Relaxed structures: Ta4Pd

Films of Ta4Pd with (010) faces were cut to different thicknesses. Each has the bulk's composition, and bare surfaces. Indices refer to the conventional cell of the ordered crystal (Fmmm). On the cubic axes of the simpler crystal in which Pd and Ta aren't told apart, (010) is of the type {110}. The in-plane lattice was held at the bulk's, and all atoms relaxed.

The (010) surface of Ta4Pd (Fmmm), 4.5 Å film, relaxed in r2SCAN:
10
Lattice="11.2893 -0.0078 0 -0.5137 3.3745 0 0 0 15.2489" pbc="T T F"
Ta 6.619 1.008 6.512
Ta 4.156 2.359 6.512
Ta 2.268 0.345 6.584
Pd -0.257 1.687 6.592
Ta 8.507 3.021 6.584
Pd 0 0 8.657
Ta 4.413 0.672 8.737
Ta 8.764 1.334 8.665
Ta 2.012 2.033 8.665
Ta 6.363 2.695 8.737

The (010) surface of Ta4Pd (Fmmm), 4.5 Å film, relaxed in PBEsol:
10
Lattice="11.2618 0.0002 0 -0.5101 3.3508 0 0 0 15.2489" pbc="T T F"
Ta 6.61 1.006 6.528
Ta 4.142 2.345 6.528
Ta 2.247 0.342 6.587
Pd -0.255 1.675 6.595
Ta 8.505 3.009 6.587
Pd 0 0 8.654
Ta 4.397 0.669 8.721
Ta 8.76 1.334 8.662
Ta 1.992 2.017 8.662
Ta 6.355 2.682 8.721

The (010) surface of Ta4Pd (Fmmm), 6.7 Å film, relaxed in r2SCAN:
15
Lattice="11.2893 -0.0078 0 -0.5137 3.3745 0 0 0 17.4979" pbc="T T F"
Ta 2.212 0.337 6.547
Ta 6.646 1.012 6.479
Ta 4.13 2.355 6.479
Ta 8.564 3.03 6.547
Pd -0.257 1.687 6.641
Pd 0 0 8.749
Ta 4.399 0.67 8.749
Ta 8.867 1.35 8.749
Ta 1.909 2.017 8.749
Ta 6.377 2.697 8.749
Pd -0.257 1.687 10.856
Ta 2.212 0.337 10.951
Ta 6.646 1.012 11.019
Ta 4.13 2.355 11.019
Ta 8.564 3.03 10.951

The (010) surface of Ta4Pd (Fmmm), 6.7 Å film, relaxed in PBEsol:
15
Lattice="11.2618 0.0002 0 -0.5101 3.3508 0 0 0 17.4979" pbc="T T F"
Ta 6.636 1.01 6.501
Ta 4.116 2.341 6.501
Ta 2.196 0.334 6.561
Ta 8.556 3.017 6.561
Pd -0.255 1.675 6.655
Pd 0 0 8.749
Ta 4.388 0.668 8.749
Ta 8.847 1.347 8.749
Ta 1.904 2.004 8.749
Ta 6.364 2.683 8.749
Pd -0.255 1.675 10.843
Ta 2.196 0.334 10.937
Ta 8.556 3.017 10.937
Ta 6.636 1.01 10.997
Ta 4.116 2.341 10.997

The (010) surface of Ta4Pd (Fmmm), 9.0 Å film, relaxed in r2SCAN:
20
Lattice="11.2893 -0.0078 0 -0.5137 3.3745 0 0 0 19.7468" pbc="T T F"
Ta 2.207 0.336 6.522
Ta 6.668 1.015 6.503
Ta 4.107 2.352 6.503
Ta 8.569 3.031 6.522
Pd -0.257 1.687 6.676
Ta 4.384 0.667 8.717
Ta 8.885 1.353 8.704
Ta 1.89 2.014 8.704
Ta 6.392 2.699 8.717
Pd 0 0 8.81
Pd -0.257 1.687 10.937
Ta 2.147 0.327 11.043
Ta 6.649 1.012 11.03
Ta 4.127 2.355 11.03
Ta 8.628 3.04 11.043
Pd 0 0 13.07
Ta 4.364 0.664 13.244
Ta 8.826 1.344 13.225
Ta 1.95 2.023 13.225
Ta 6.411 2.702 13.244

The (010) surface of Ta4Pd (Fmmm), 9.0 Å film, relaxed in PBEsol:
20
Lattice="11.2618 0.0002 0 -0.5101 3.3508 0 0 0 19.7468" pbc="T T F"
Ta 2.191 0.334 6.544
Ta 6.656 1.013 6.532
Ta 4.096 2.338 6.532
Ta 8.56 3.017 6.544
Pd -0.255 1.675 6.697
Ta 4.373 0.666 8.726
Ta 8.867 1.35 8.715
Ta 1.885 2.001 8.715
Ta 6.379 2.685 8.726
Pd 0 0 8.818
Pd -0.255 1.675 10.929
Ta 2.14 0.326 11.032
Ta 6.634 1.01 11.021
Ta 4.118 2.341 11.021
Ta 8.612 3.025 11.032
Pd 0 0 13.05
Ta 4.351 0.662 13.214
Ta 8.815 1.342 13.202
Ta 1.936 2.009 13.202
Ta 6.401 2.689 13.214
